Relaxed surfaces of La2Pd4Al3 (Cmce)

Miller indices refer to the conventional cell with roughly a = 5.8 Å, b = 16.0 Å, c = 7.6 Å. A slab's termination, or an adsorbate's site, needn't be the most stable one. Unless it was free, the lattice is the bulk crystal's, which may come from another functional.

A (010) slab with AlLa2 beyond the crystal's formula (Al10La8Pd12), relaxed in r2SCAN:
30
Lattice="5.7706 0 0 0 7.498 0 0 0 28.2475" pbc="T T F"
La 2.885 0.341 7.967
La 0 3.408 7.967
Pd 0 0.146 9.1
Pd 2.885 3.603 9.1
Al 1.443 5.624 9.806
Al 4.328 5.624 9.806
Al 1.443 1.875 10.388
Al 4.328 1.875 10.388
Pd 0 3.877 11.164
Pd 2.885 7.37 11.164
La 2.885 4.368 12.42
La 0 6.879 12.42
Pd 1.443 1.875 13.011
Pd 4.328 1.875 13.011
Al 2.885 0 14.124
Al 0 3.749 14.124
Pd 1.443 5.624 15.237
Pd 4.328 5.624 15.237
La 0 0.619 15.827
La 2.885 3.13 15.827
Pd 2.885 0.128 17.083
Pd 0 3.621 17.083
Al 1.443 5.624 17.86
Al 4.328 5.624 17.86
Al 1.443 1.875 18.442
Al 4.328 1.875 18.442
Pd 2.885 3.895 19.147
Pd 0 7.352 19.147
La 0 4.09 20.281
La 2.885 7.157 20.281

A (010) slab with Al2La4Pd2 beyond the crystal's formula (Al20La16Pd26), relaxed in r2SCAN:
62
Lattice="7.498 0 0 0 11.5413 0 0 0 29.506" pbc="T T F"
Pd 5.878 2.88 8.213
La 3.23 2.884 8.408
La 3.355 8.657 8.547
La 0.201 0.078 8.598
La 0.203 5.697 8.597
Pd 3.543 5.839 9.679
Pd 0.092 8.655 9.697
Pd 3.543 11.473 9.68
Pd 0.266 2.885 10.033
Al 5.462 1.477 10.405
Al 5.46 4.292 10.401
Al 5.577 7.223 10.415
Al 5.578 10.089 10.417
Al 1.825 7.229 10.988
Al 1.824 10.083 10.988
Al 1.975 1.392 11.065
Al 1.976 4.377 11.064
Pd 7.338 0.023 11.729
Pd 7.338 5.748 11.722
Pd 3.837 8.656 11.784
Pd 3.889 2.885 11.92
La 6.906 2.887 13.018
La 6.873 8.654 13.032
La 4.392 5.804 13.062
La 4.391 11.507 13.063
Pd 1.863 7.221 13.632
Pd 1.863 10.091 13.631
Pd 1.887 1.425 13.667
Pd 1.887 4.347 13.667
Al 7.496 0 14.747
Al 3.749 2.885 14.753
Al 0.002 5.771 14.759
Al 3.749 8.656 14.753
Pd 5.611 1.424 15.839
Pd 5.611 4.345 15.839
Pd 5.636 7.221 15.875
Pd 5.635 10.091 15.874
La 3.107 5.804 16.443
La 3.106 11.508 16.444
La 0.592 2.883 16.488
La 0.625 8.658 16.474
Pd 3.609 2.885 17.586
Pd 3.661 8.656 17.722
Pd 0.16 0.022 17.784
Pd 0.161 5.748 17.777
Al 5.522 1.393 18.442
Al 5.523 4.378 18.441
Al 5.674 7.229 18.518
Al 5.673 10.083 18.518
Al 2.038 1.479 19.105
Al 2.036 4.294 19.101
Al 1.92 7.223 19.089
Al 1.921 10.089 19.091
Pd 7.232 2.886 19.473
Pd 3.955 5.839 19.826
Pd 7.406 8.657 19.809
Pd 3.955 11.473 19.827
La 7.295 0.074 20.909
La 7.297 5.692 20.909
La 4.143 8.655 20.959
La 4.268 2.887 21.098
Pd 1.62 2.89 21.294

A (010) slab with Al2La4Pd4 beyond the crystal's formula (Al20La16Pd28), relaxed in r2SCAN:
64
Lattice="5.7706 0 0 0 14.996 0 0 0 29.506" pbc="T T F"
Pd 1.443 13.118 8.005
Pd 4.328 13.118 8.005
La 0 0.494 8.433
La 2.885 10.747 8.433
La 2.885 3.524 8.604
La 0 7.735 8.604
Pd 2.885 0.198 9.646
Pd 0 11.041 9.642
Pd 0 3.638 9.744
Pd 2.885 7.621 9.742
Al 1.44 13.117 10.44
Al 4.33 13.117 10.44
Al 1.443 5.63 10.495
Al 4.327 5.63 10.495
Al 1.45 1.867 10.997
Al 4.321 1.867 10.997
Al 1.435 9.383 11.006
Al 4.335 9.383 11.006
Pd 2.885 3.878 11.812
Pd 0 7.378 11.819
Pd 2.885 11.383 11.756
Pd 0 14.857 11.753
La 0 11.84 13.024
La 2.885 14.388 13.011
La 0 4.357 13.064
La 2.885 6.91 13.076
Pd 1.448 1.882 13.632
Pd 4.323 1.882 13.632
Pd 1.437 9.367 13.653
Pd 4.334 9.367 13.653
Al 0 14.989 14.697
Al 2.885 3.749 14.753
Al 0 7.505 14.809
Al 2.885 11.247 14.753
Pd 1.448 5.616 15.874
Pd 4.323 5.616 15.874
Pd 1.437 13.127 15.853
Pd 4.334 13.127 15.853
La 2.885 0.588 16.43
La 0 3.141 16.442
La 2.885 8.106 16.495
La 0 10.654 16.482
Pd 0 0.12 17.687
Pd 2.885 3.62 17.694
Pd 0 7.638 17.754
Pd 2.885 11.111 17.75
Al 1.45 5.631 18.509
Al 4.321 5.631 18.509
Al 1.435 13.111 18.5
Al 4.335 13.111 18.5
Al 1.443 1.868 19.011
Al 4.327 1.868 19.011
Al 1.44 9.377 19.066
Al 4.33 9.377 19.066
Pd 0 3.861 19.762
Pd 2.885 14.873 19.764
Pd 2.885 7.3 19.86
Pd 0 11.453 19.864
La 2.885 3.974 20.902
La 0 14.759 20.902
La 0 7.004 21.073
La 2.885 11.747 21.073
Pd 1.443 9.376 21.501
Pd 4.328 9.376 21.501
